Relaxed structures from a DFT study of C on Hf's site in HfZrO4 (P-1)

They can include metastable forms and reference structures, such as a clean host or a free molecule. Learned potentials proposed many of the starting structures, and made any amorphous part.

A periodic cell (CHf23O96Zr24, charge +2), relaxed in r2SCAN:
144
Lattice="4.2063 -10.4216 -5.2528 -4.2767 -10.3946 5.2606 -6.9153 -0.0147 -10.4522" pbc="T T T"
Zr -3.617 -10.631 -14.27
O -2.556 -9.022 -12.944
O -4.189 -6.075 -12.284
O -4.285 -11.26 -12.249
Zr -0.909 -10.226 -11.96
Hf -3.173 -12.797 -11.554
Hf -3.204 -7.642 -11.435
O -4.87 -13.891 -11.257
O -4.894 -8.701 -11.227
O -1.572 -11.685 -10.593
O -6.667 -6.514 -10.568
O -6.662 -1.374 -10.581
O -6.701 -11.716 -10.542
O -2.036 -9.156 -10.344
O -3.878 -12.214 -9.618
O -3.911 -6.947 -9.598
Hf -5.625 -13.267 -9.361
Hf -5.626 -8.059 -9.357
Hf -0.465 -8.039 -9.387
Hf -5.586 -2.808 -9.367
Zr -7.917 -15.896 -8.988
Zr -2.671 -15.803 -8.887
Zr -7.856 -10.657 -8.892
Zr -2.697 -10.661 -8.925
Zr -7.831 -5.419 -8.933
Zr -2.684 -5.421 -8.932
O -4.502 -14.918 -8.71
O -4.435 -9.576 -8.66
O 0.685 -9.556 -8.691
O -4.405 -4.314 -8.642
O -6.439 -18.012 -8.007
O -1.117 -11.817 -7.959
O -1.121 -6.581 -7.988
O -6.199 -1.275 -7.981
O -6.271 -11.816 -7.93
O -6.22 -6.552 -7.95
O -6.698 -14.367 -7.69
O -1.655 -14.319 -7.739
O -6.717 -9.056 -7.713
O -1.613 -9.077 -7.734
O -6.714 -3.814 -7.713
O 1.705 -11.321 -7.062
O -3.434 -16.515 -7.03
O -8.565 -11.298 -6.972
O -3.404 -11.304 -7.002
O -3.416 -6.071 -7.005
O -8.541 -6.146 -6.95
Zr -0.012 -10.191 -6.754
Zr -5.09 -15.352 -6.664
Zr -5.123 -10.223 -6.739
Zr -5.12 -4.948 -6.741
Hf -7.249 -7.561 -6.408
Hf -2.265 -18.039 -6.313
Hf -7.388 -12.829 -6.293
Hf -2.204 -12.801 -6.299
Hf -2.245 -7.605 -6.328
O 1.14 -8.684 -6.055
O -3.99 -19.115 -6.039
O -9.088 -13.903 -5.996
O -3.946 -13.879 -6.028
O -3.985 -8.66 -6.043
O -3.941 -3.447 -6.036
O -8.966 -8.763 -5.679
O -5.855 -16.876 -5.375
O -0.694 -6.495 -5.352
O -5.778 -11.722 -5.318
O -0.664 -11.702 -5.338
O -5.889 -6.478 -5.31
O -1.157 -14.353 -5.115
O -6.267 -14.319 -5.063
O -6.265 -9.171 -5.111
O -1.183 -9.148 -5.117
O -6.247 -3.923 -5.088
O -1.144 -3.926 -5.114
O 2.07 -6.958 -4.456
O -2.986 -1.729 -4.451
O -3.036 -17.365 -4.441
O -2.989 -12.166 -4.418
O 2.125 -12.168 -4.445
O -8.126 -12.128 -4.403
C -8.653 -8.468 -4.439
O -3.008 -6.948 -4.421
O -8.11 -7.315 -4.294
Hf 0.39 -8.051 -4.155
Hf 0.409 -13.253 -4.132
Hf -4.692 -13.247 -4.096
Hf -4.691 -8.046 -4.122
Hf -4.675 -2.821 -4.13
Zr -1.82 -15.874 -3.69
Zr -6.824 -10.707 -3.713
Zr -1.8 -10.647 -3.7
Zr -1.793 -5.442 -3.709
O -8.663 -9.384 -3.544
O -3.554 -14.766 -3.428
O 1.585 -14.754 -3.425
O -3.543 -9.546 -3.417
O 1.569 -9.549 -3.442
O -3.526 -4.33 -3.414
O -0.229 -16.99 -2.732
O -5.338 -11.784 -2.703
O -0.219 -11.787 -2.718
O -5.339 -6.585 -2.712
O -0.204 -6.573 -2.728
O -5.854 -14.259 -2.461
O -0.733 -14.276 -2.483
O -5.851 -9.082 -2.491
O -0.726 -9.071 -2.489
O -0.669 -3.86 -2.499
O -2.568 -16.527 -1.808
O -7.683 -11.254 -1.833
O -2.532 -11.3 -1.791
O -2.517 -6.108 -1.794
Zr -4.262 -15.414 -1.496
Zr 0.823 -15.409 -1.486
Zr -4.235 -10.183 -1.483
Zr 0.853 -10.219 -1.519
Zr -4.227 -5.013 -1.487
Zr 0.912 -5.005 -1.525
Hf -6.49 -12.797 -1.053
Hf -1.36 -12.807 -1.071
Hf -1.33 -7.605 -1.072
Hf -1.345 -2.419 -1.089
Hf -1.346 -18.036 -1.041
O -3.085 -13.88 -0.783
O -3.044 -3.495 -0.782
O -3.033 -8.706 -0.744
O 0.05 -16.777 -0.15
O -4.931 -11.682 -0.087
O -4.904 -6.497 -0.092
O -0.432 -19.681 -0.042
O -5.382 -9.127 0.119
O -0.278 -9.146 0.138
O -0.224 -3.954 0.115
O -0.295 -14.286 0.151
O -2.153 -12.103 0.82
O -2.085 -6.918 0.816
Hf -3.847 -13.223 1.099
Hf -3.809 -8.012 1.121
Zr -6.066 -10.608 1.541
O -2.666 -14.754 1.783
O -2.572 -9.409 1.982
O -4.461 -11.742 2.531
O -4.967 -9.05 2.693
Zr -3.467 -10.238 3.737

A periodic cell (CHf23O96Zr24, charge +4), relaxed in r2SCAN:
144
Lattice="4.2063 -10.4216 -5.2528 -4.2767 -10.3946 5.2606 -6.9153 -0.0147 -10.4522" pbc="T T T"
Zr -3.635 -10.699 -14.069
O -2.644 -9.232 -12.761
O -4.4 -11.391 -12.264
O -4.264 -6.108 -12.298
Zr -1.015 -10.189 -11.946
Hf -3.153 -12.825 -11.53
Hf -3.209 -7.707 -11.543
O -4.85 -13.922 -11.232
O -4.906 -8.732 -11.226
O -6.744 -11.739 -10.565
O -1.608 -11.662 -10.573
O -6.709 -6.517 -10.555
O -6.749 -1.341 -10.593
O -6.628 -16.928 -10.469
O -2.052 -9.122 -10.278
O -6.626 -19.721 -10.091
O -3.926 -6.969 -9.665
O -3.918 -12.167 -9.639
O -5.674 -17.308 -9.413
Hf -5.636 -13.236 -9.372
Hf -5.618 -8.065 -9.38
Hf -0.498 -8.011 -9.393
Hf -5.61 -2.826 -9.379
Zr -7.851 -10.678 -8.96
Zr -2.742 -5.447 -8.986
Zr -7.992 -15.753 -8.919
Zr -2.72 -10.644 -8.918
Zr -7.815 -5.439 -8.919
Zr -2.632 -15.676 -8.828
O -4.451 -14.779 -8.684
O -4.446 -9.552 -8.635
O 0.695 -9.472 -8.639
O -4.436 -4.305 -8.633
O -6.279 -16.938 -8.167
O -6.278 -11.783 -7.951
O -1.133 -11.786 -7.95
O -1.17 -6.553 -8.012
O -6.227 -6.589 -7.932
O -6.234 -1.394 -7.939
O -6.759 -14.278 -7.723
O -1.64 -14.278 -7.714
O -6.757 -9.085 -7.747
O -1.624 -9.065 -7.696
O -6.749 -3.886 -7.693
O -3.542 -16.628 -7.196
O 1.654 -11.34 -7.091
O -8.592 -11.329 -7.048
O -3.443 -11.303 -7.003
O -3.47 -6.094 -7.04
O -8.576 -6.199 -6.927
Zr -5.175 -15.386 -6.745
Zr -5.148 -10.217 -6.74
Zr -0.057 -10.201 -6.745
Zr -5.138 -4.948 -6.736
Hf -7.263 -7.634 -6.437
Hf -2.31 -18.017 -6.313
Hf -7.402 -12.825 -6.297
Hf -2.263 -12.794 -6.283
Hf -2.286 -7.592 -6.323
O -4.016 -19.122 -6.037
O -9.112 -13.91 -5.992
O -3.962 -13.939 -6.022
O 1.224 -8.753 -5.996
O -4.027 -8.649 -6.013
O -3.953 -3.445 -6.04
O -8.979 -8.752 -5.796
O -5.901 -16.904 -5.439
O -0.705 -6.496 -5.36
O -0.719 -16.898 -5.307
O -5.833 -11.703 -5.327
O -0.709 -11.693 -5.33
O -6.103 -6.486 -5.219
O -6.316 -14.331 -5.107
O -1.189 -14.337 -5.111
O -6.336 -9.12 -5.104
O -1.155 -9.12 -5.105
O -6.231 -3.878 -5.082
O -1.19 -3.916 -5.141
C -9.548 -9.093 -4.67
O -3.1 -17.276 -4.499
O -8.204 -12.071 -4.454
O -3.031 -1.65 -4.506
O -3.046 -12.139 -4.429
O 2.07 -12.141 -4.434
O -3.069 -6.896 -4.439
Hf -4.74 -13.25 -4.127
Hf 0.371 -13.221 -4.129
Hf -4.736 -8.02 -4.1
Hf 0.392 -8.029 -4.131
Hf -4.665 -2.777 -4.132
Zr -1.854 -15.824 -3.713
Zr -6.891 -10.671 -3.723
Zr -1.85 -10.626 -3.706
Zr -1.822 -5.423 -3.714
O -8.873 -9.405 -3.644
O -3.57 -14.721 -3.397
O 1.596 -14.728 -3.397
O -3.57 -9.5 -3.399
O 1.616 -9.492 -3.405
O -3.534 -4.285 -3.394
O -0.279 -16.96 -2.653
O -5.386 -11.753 -2.739
O -0.279 -11.757 -2.728
O -0.214 -6.557 -2.738
O -5.34 -6.544 -2.675
O -0.742 -14.259 -2.502
O -5.901 -14.237 -2.495
O -5.9 -9.056 -2.481
O -0.735 -9.053 -2.501
O -0.729 -3.844 -2.493
O -0.752 -19.476 -2.378
O -7.743 -11.241 -1.894
O -2.643 -16.554 -1.838
O -2.582 -11.292 -1.797
O -2.525 -6.097 -1.795
Zr 0.883 -15.342 -1.55
Zr -4.364 -15.378 -1.514
Zr -4.275 -10.16 -1.479
Zr 0.807 -10.216 -1.525
Zr -4.224 -5.006 -1.466
Zr 0.845 -4.991 -1.499
Hf -1.497 -17.959 -1.102
Hf -1.416 -12.806 -1.094
Hf -6.545 -12.743 -1.114
Hf -1.365 -7.602 -1.072
Hf -1.402 -2.408 -1.069
O -3.108 -13.922 -0.777
O -3.081 -8.671 -0.746
O -3.066 -3.502 -0.736
O -4.974 -11.669 -0.117
O -0.298 -14.36 0.093
O -0.3 -9.157 0.111
O -0.256 -3.954 0.129
O -5.405 -9.092 0.182
O -2.136 -17.317 0.757
O -2.18 -12.13 0.792
O -2.122 -6.912 0.833
Hf -3.91 -13.212 1.064
Hf -3.827 -7.985 1.141
Zr -6.123 -10.587 1.534
O -2.732 -14.692 1.841
O -2.634 -9.479 1.87
O -4.509 -11.744 2.486
Zr -3.438 -10.367 3.591

A periodic cell (CHf23O96Zr24, charge -2), relaxed in r2SCAN:
144
Lattice="4.2063 -10.4216 -5.2528 -4.2767 -10.3946 5.2606 -6.9153 -0.0147 -10.4522" pbc="T T T"
Zr -3.54 -10.552 -14.203
O -2.612 -9.208 -12.794
O -4.358 -11.335 -12.263
O -4.442 -6.194 -12.283
Zr -0.982 -10.161 -11.978
Hf -3.179 -12.794 -11.561
Hf -3.126 -7.606 -11.573
O -4.881 -13.872 -11.253
O -4.874 -8.694 -11.244
O -6.719 -11.683 -10.553
O -1.593 -11.68 -10.59
O -6.719 -6.492 -10.553
O -6.636 -1.323 -10.567
O -2.019 -9.131 -10.293
O -3.899 -6.935 -9.66
O -3.889 -12.171 -9.628
Hf -5.631 -13.233 -9.352
Hf -5.608 -8.028 -9.379
Hf -0.466 -8.027 -9.357
Hf -5.598 -2.812 -9.366
C -4.8 -18.536 -9.123
Zr -7.827 -15.901 -8.916
Zr -2.724 -15.849 -8.912
Zr -7.869 -10.641 -8.931
Zr -2.696 -10.64 -8.932
Zr -7.833 -5.432 -8.906
Zr -2.699 -5.441 -8.93
O -4.49 -14.834 -8.71
O 0.691 -9.558 -8.674
O -4.413 -9.532 -8.658
O -4.421 -4.322 -8.64
O -1.125 -11.8 -7.965
O -6.239 -11.742 -7.952
O -6.245 -6.567 -7.951
O -6.195 -1.345 -7.957
O -1.12 -6.573 -7.936
O -6.405 -16.823 -7.739
O -1.66 -14.297 -7.739
O -6.754 -14.205 -7.717
O -6.717 -9.059 -7.746
O -1.606 -9.064 -7.706
O -6.734 -3.84 -7.707
O 1.695 -11.3 -7.054
O -3.443 -16.484 -7.01
O -8.583 -11.334 -7.046
O -3.409 -11.278 -7.005
O -3.432 -6.085 -7.009
O -8.519 -6.056 -6.921
Zr -5.148 -10.199 -6.757
Zr -5.231 -15.445 -6.737
Zr -0.016 -10.184 -6.742
Zr -5.171 -4.991 -6.733
Hf -2.285 -18.014 -6.314
Hf -7.404 -12.788 -6.312
Hf -2.267 -12.816 -6.304
Hf -7.416 -7.668 -6.335
Hf -2.246 -7.596 -6.302
O -9.037 -8.741 -6.223
O 1.111 -8.646 -6.058
O -4 -19.084 -6.011
O -9.092 -13.902 -5.979
O -3.989 -13.864 -6.044
O -3.969 -8.656 -6.036
O -3.96 -3.466 -6.035
O -5.817 -16.907 -5.255
O -0.715 -16.895 -5.348
O -5.81 -11.716 -5.336
O -0.692 -11.688 -5.34
O -5.862 -6.477 -5.31
O -0.698 -6.473 -5.332
O -6.314 -14.352 -5.092
O -1.163 -14.334 -5.112
O -6.248 -9.183 -5.138
O -1.183 -9.132 -5.099
O -6.272 -3.925 -5.089
O -1.149 -3.918 -5.115
O -3.002 -1.723 -4.45
O -3.02 -17.361 -4.415
O -3.012 -12.162 -4.409
O -8.162 -12.086 -4.412
O 2.134 -12.129 -4.438
O 2.09 -6.954 -4.435
O -3.017 -6.935 -4.405
O -7.952 -7.31 -4.218
Hf -4.726 -13.253 -4.148
Hf 0.432 -13.213 -4.141
Hf -4.731 -8.016 -4.137
Hf 0.409 -8.024 -4.143
Hf -4.707 -2.814 -4.139
Zr -1.823 -15.852 -3.685
Zr -6.881 -10.657 -3.705
Zr -1.817 -10.635 -3.703
Zr -1.807 -5.416 -3.699
O -3.569 -14.751 -3.428
O 1.569 -14.745 -3.439
O -3.558 -9.54 -3.439
O 1.566 -9.536 -3.441
O -8.544 -9.288 -3.414
O -3.542 -4.312 -3.414
O -0.238 -16.968 -2.746
O -5.357 -11.765 -2.727
O -0.242 -11.772 -2.727
O -5.336 -6.559 -2.701
O -0.257 -6.566 -2.729
O -0.771 -19.438 -2.565
O -0.742 -14.259 -2.488
O -5.873 -14.246 -2.472
O -5.838 -9.052 -2.49
O -0.736 -9.056 -2.488
O -0.718 -3.849 -2.492
O -2.582 -16.502 -1.804
O -7.699 -11.26 -1.832
O -2.54 -11.276 -1.784
O -2.529 -6.06 -1.768
Zr -4.277 -15.394 -1.496
Zr 0.825 -15.393 -1.482
Zr -4.258 -10.172 -1.5
Zr 0.875 -10.186 -1.525
Zr -4.25 -4.973 -1.486
Zr 0.884 -4.985 -1.528
Hf -6.526 -12.771 -1.072
Hf -1.362 -12.801 -1.072
Hf -1.353 -7.589 -1.075
Hf -1.324 -2.364 -1.067
Hf -1.341 -18.014 -1.025
O -3.096 -13.868 -0.796
O -3.089 -8.637 -0.818
O -3.052 -3.449 -0.791
O 0.023 -16.742 -0.173
O -4.951 -11.673 -0.108
O -0.504 -19.659 -0.04
O -0.286 -14.266 0.146
O -5.407 -9.121 0.11
O -0.282 -9.117 0.117
O -0.248 -3.925 0.133
O -2.137 -12.143 0.8
O -2.102 -6.948 0.847
Hf -3.841 -13.226 1.114
Hf -3.838 -8.015 1.106
Zr -6.053 -10.613 1.547
O -2.702 -9.574 1.733
O -2.671 -14.716 1.826
O -4.495 -11.763 2.515
Zr -3.406 -10.131 3.746

A periodic cell (CHf23O96Zr24, charge -1, atomic moments summing to 0.7 μB), relaxed in r2SCAN:
144
Lattice="4.2063 -10.4216 -5.2528 -4.2767 -10.3946 5.2606 -6.9153 -0.0147 -10.4522" pbc="T T T"
Zr -3.555 -10.572 -14.193
O -2.606 -9.201 -12.832
O -4.361 -11.345 -12.265
O -4.42 -6.185 -12.289
Zr -0.981 -10.16 -12.007
Hf -3.177 -12.806 -11.562
Hf -3.12 -7.614 -11.591
O -4.871 -8.7 -11.253
O -4.873 -13.905 -11.249
O -1.597 -11.685 -10.6
O -6.717 -6.502 -10.561
O -6.649 -1.336 -10.563
O -6.722 -11.695 -10.549
O -2.027 -9.139 -10.314
O -3.896 -6.942 -9.673
O -3.898 -12.178 -9.635
Hf -5.637 -13.237 -9.357
Hf -5.593 -8.035 -9.394
Hf -0.475 -8.037 -9.369
Hf -5.599 -2.826 -9.365
Zr -7.821 -15.913 -8.922
Zr -2.75 -15.86 -8.91
Zr -7.861 -10.63 -8.899
Zr -2.699 -10.648 -8.944
Zr -2.693 -5.45 -8.939
Zr -7.838 -5.436 -8.926
O -4.488 -14.828 -8.706
O 0.686 -9.561 -8.677
O -4.428 -9.545 -8.657
O -4.42 -4.332 -8.646
O -1.132 -11.809 -7.97
O -6.265 -11.742 -7.95
O -6.23 -6.563 -7.958
O -6.207 -1.362 -7.962
O -1.118 -6.581 -7.947
O -6.376 -16.867 -7.788
O -1.671 -14.313 -7.747
O -6.754 -14.219 -7.717
O -6.724 -9.052 -7.713
O -1.613 -9.074 -7.717
O -6.737 -3.858 -7.709
O 1.69 -11.314 -7.058
O -3.448 -16.501 -7.024
O -8.584 -11.296 -6.995
O -3.417 -11.293 -7.015
O -8.555 -6.147 -6.964
O -3.43 -6.094 -7.019
Zr -5.235 -15.456 -6.746
Zr -5.137 -10.208 -6.744
Zr -0.027 -10.196 -6.746
Zr -5.145 -4.973 -6.743
Hf -7.3 -7.599 -6.358
Hf -2.291 -18.028 -6.319
Hf -7.409 -12.801 -6.305
Hf -2.273 -12.829 -6.31
Hf -2.241 -7.602 -6.312
O 1.115 -8.666 -6.055
O -4.003 -19.094 -6.025
O -9.103 -13.901 -5.989
O -3.991 -13.884 -6.044
O -3.965 -8.666 -6.034
O -3.956 -3.462 -6.04
O -8.957 -8.789 -5.694
O -0.717 -16.909 -5.358
O -5.823 -16.913 -5.273
O -5.813 -11.719 -5.336
O -0.694 -11.701 -5.343
O -5.864 -6.49 -5.334
O -0.696 -6.48 -5.339
O -6.317 -14.359 -5.098
O -1.168 -14.345 -5.117
O -6.237 -9.172 -5.114
O -1.183 -9.14 -5.103
O -6.269 -3.942 -5.093
O -1.147 -3.92 -5.117
O -3.004 -1.73 -4.452
O -3.029 -17.368 -4.424
O -3.02 -12.162 -4.421
O -8.149 -12.131 -4.402
O 2.125 -12.144 -4.44
C -8.894 -8.361 -4.356
O 2.09 -6.96 -4.441
O -3.017 -6.935 -4.421
O -8.048 -7.274 -4.328
Hf -4.727 -13.261 -4.149
Hf 0.422 -13.228 -4.141
Hf -4.708 -8.037 -4.124
Hf 0.404 -8.032 -4.143
Hf -4.713 -2.82 -4.141
Zr -1.835 -15.857 -3.696
Zr -6.887 -10.674 -3.712
Zr -1.813 -10.65 -3.705
Zr -1.81 -5.423 -3.708
O -8.605 -9.371 -3.492
O -3.568 -14.75 -3.423
O 1.571 -14.748 -3.43
O -3.543 -9.534 -3.417
O 1.565 -9.545 -3.441
O -3.545 -4.318 -3.419
O -0.252 -16.976 -2.751
O -5.355 -11.777 -2.721
O -0.243 -11.782 -2.726
O -5.353 -6.573 -2.721
O -0.255 -6.566 -2.734
O -0.769 -19.46 -2.555
O -5.875 -14.255 -2.474
O -0.745 -14.266 -2.485
O -5.841 -9.066 -2.483
O -0.734 -9.065 -2.485
O -0.719 -3.841 -2.5
O -2.585 -16.505 -1.806
O -7.699 -11.261 -1.838
O -2.549 -11.299 -1.797
O -2.55 -6.098 -1.793
Zr -4.28 -15.392 -1.494
Zr 0.815 -15.4 -1.487
Zr -4.262 -10.19 -1.495
Zr 0.869 -10.195 -1.521
Zr -4.26 -4.989 -1.499
Zr 0.884 -4.99 -1.539
Hf -6.523 -12.773 -1.074
Hf -1.365 -12.799 -1.068
Hf -1.354 -7.595 -1.075
Hf -1.342 -2.384 -1.063
Hf -1.366 -18.014 -1.034
O -3.09 -13.871 -0.776
O -3.056 -3.473 -0.79
O -3.052 -8.709 -0.749
O 0.037 -16.772 -0.179
O -4.952 -11.678 -0.094
O -0.465 -19.658 -0.036
O -0.291 -14.277 0.143
O -5.399 -9.127 0.123
O -0.277 -9.125 0.134
O -0.25 -3.936 0.125
O -2.166 -12.078 0.81
O -2.125 -6.913 0.808
Hf -3.841 -13.227 1.118
Hf -3.837 -8.008 1.117
Zr -6.071 -10.617 1.546
O -2.662 -14.709 1.826
O -2.587 -9.392 1.972
O -4.469 -11.732 2.539
Zr -3.448 -10.175 3.775

A periodic cell (CHf23O96Zr24, charge +1, atomic moments summing to 0.9 μB), relaxed in r2SCAN:
144
Lattice="4.2063 -10.4216 -5.2528 -4.2767 -10.3946 5.2606 -6.9153 -0.0147 -10.4522" pbc="T T T"
Zr -3.548 -10.577 -14.191
O -2.558 -9.211 -12.817
O -4.346 -11.337 -12.256
O -4.258 -6.138 -12.268
Zr -0.974 -10.213 -11.951
Hf -3.178 -12.812 -11.555
Hf -3.113 -7.708 -11.523
O -4.87 -13.907 -11.244
O -4.869 -8.699 -11.248
O -1.595 -11.688 -10.576
O -6.672 -6.498 -10.571
O -6.649 -1.349 -10.558
O -6.718 -11.702 -10.547
O -2.024 -9.152 -10.288
O -3.891 -12.195 -9.618
O -3.88 -6.973 -9.642
Hf -5.637 -13.231 -9.355
Hf -5.591 -8.045 -9.386
Hf -0.466 -8.029 -9.361
Hf -5.589 -2.82 -9.358
Zr -7.883 -15.858 -9.023
Zr -2.703 -15.787 -8.873
Zr -2.701 -10.66 -8.912
Zr -7.862 -10.63 -8.902
Zr -2.691 -5.453 -8.938
Zr -7.83 -5.422 -8.935
O -4.504 -14.862 -8.708
O -4.429 -9.56 -8.651
O 0.682 -9.559 -8.678
O -4.411 -4.329 -8.644
O -6.212 -6.554 -7.957
O -1.12 -6.58 -7.952
O -6.193 -1.363 -7.951
O -1.127 -11.819 -7.95
O -6.269 -11.741 -7.941
O -6.488 -16.883 -7.803
O -1.668 -14.317 -7.736
O -6.739 -14.224 -7.716
O -1.612 -9.076 -7.705
O -6.72 -9.039 -7.723
O -6.73 -3.857 -7.706
O 1.696 -11.312 -7.062
O -3.479 -16.516 -7.035
O -8.581 -11.282 -6.984
O -3.416 -11.294 -6.993
O -8.548 -6.151 -6.968
O -3.429 -6.087 -7.012
Zr -5.207 -15.403 -6.711
Zr -5.136 -10.209 -6.74
Zr -0.023 -10.194 -6.74
Zr -5.125 -4.952 -6.739
Hf -7.251 -7.557 -6.419
Hf -2.296 -18.029 -6.313
Hf -7.402 -12.795 -6.304
Hf -2.249 -12.818 -6.289
Hf -2.246 -7.602 -6.31
O -4.011 -19.106 -6.034
O -9.093 -13.898 -5.995
O -3.977 -13.892 -6.04
O -3.991 -8.65 -6.03
O 1.13 -8.676 -6.048
O -3.947 -3.45 -6.036
O -8.959 -8.769 -5.7
O -0.709 -16.909 -5.353
O -5.823 -16.913 -5.3
O -5.797 -11.718 -5.323
O -0.685 -11.697 -5.332
O -5.909 -6.471 -5.306
O -0.698 -6.484 -5.337
O -6.305 -14.348 -5.089
O -1.16 -14.345 -5.116
O -6.278 -9.159 -5.11
O -1.182 -9.138 -5.101
O -6.252 -3.921 -5.084
O -1.147 -3.918 -5.112
C -8.66 -8.467 -4.458
O 2.083 -6.945 -4.455
O -2.999 -1.72 -4.458
O -3.027 -17.367 -4.429
O -3.01 -12.168 -4.412
O -8.14 -12.122 -4.402
O 2.131 -12.139 -4.433
O -3.021 -6.933 -4.413
O -8.157 -7.299 -4.305
Hf -4.711 -13.268 -4.13
Hf 0.422 -13.224 -4.134
Hf -4.709 -8.035 -4.117
Hf 0.405 -8.039 -4.145
Hf -4.687 -2.812 -4.13
Zr -1.824 -15.86 -3.693
Zr -6.84 -10.71 -3.702
Zr -1.814 -10.642 -3.702
Zr -1.801 -5.43 -3.706
O -8.676 -9.37 -3.556
O -3.56 -14.76 -3.421
O 1.584 -14.746 -3.432
O -3.554 -9.535 -3.417
O 1.589 -9.531 -3.43
O -3.536 -4.32 -3.409
O -0.238 -16.98 -2.746
O -5.341 -11.784 -2.716
O -0.238 -11.772 -2.721
O -5.361 -6.573 -2.708
O -0.212 -6.558 -2.725
O -0.774 -19.464 -2.562
O -5.865 -14.258 -2.471
O -0.735 -14.262 -2.489
O -5.863 -9.071 -2.491
O -0.726 -9.062 -2.491
O -0.695 -3.84 -2.488
O -7.69 -11.259 -1.851
O -2.574 -16.512 -1.805
O -2.548 -11.291 -1.793
O -2.525 -6.096 -1.789
Zr -4.274 -15.403 -1.493
Zr 0.824 -15.394 -1.502
Zr -4.252 -10.176 -1.487
Zr 0.864 -10.209 -1.526
Zr -4.236 -4.998 -1.484
Zr 0.884 -4.967 -1.527
Hf -6.507 -12.782 -1.069
Hf -1.368 -12.791 -1.075
Hf -1.332 -7.598 -1.075
Hf -1.352 -2.382 -1.057
Hf -1.359 -18.028 -1.044
O -3.084 -13.878 -0.772
O -3.04 -8.701 -0.751
O -3.049 -3.475 -0.78
O 0.053 -16.775 -0.177
O -4.944 -11.675 -0.092
O -0.427 -19.657 -0.037
O -0.295 -14.27 0.129
O -5.393 -9.12 0.117
O -0.267 -9.129 0.128
O -0.234 -3.94 0.117
O -2.164 -12.082 0.815
O -2.094 -6.915 0.809
Hf -3.85 -13.215 1.105
Hf -3.823 -8.004 1.113
Zr -6.077 -10.604 1.539
O -2.675 -14.718 1.822
O -2.585 -9.392 1.978
O -4.469 -11.73 2.538
Zr -3.481 -10.223 3.741
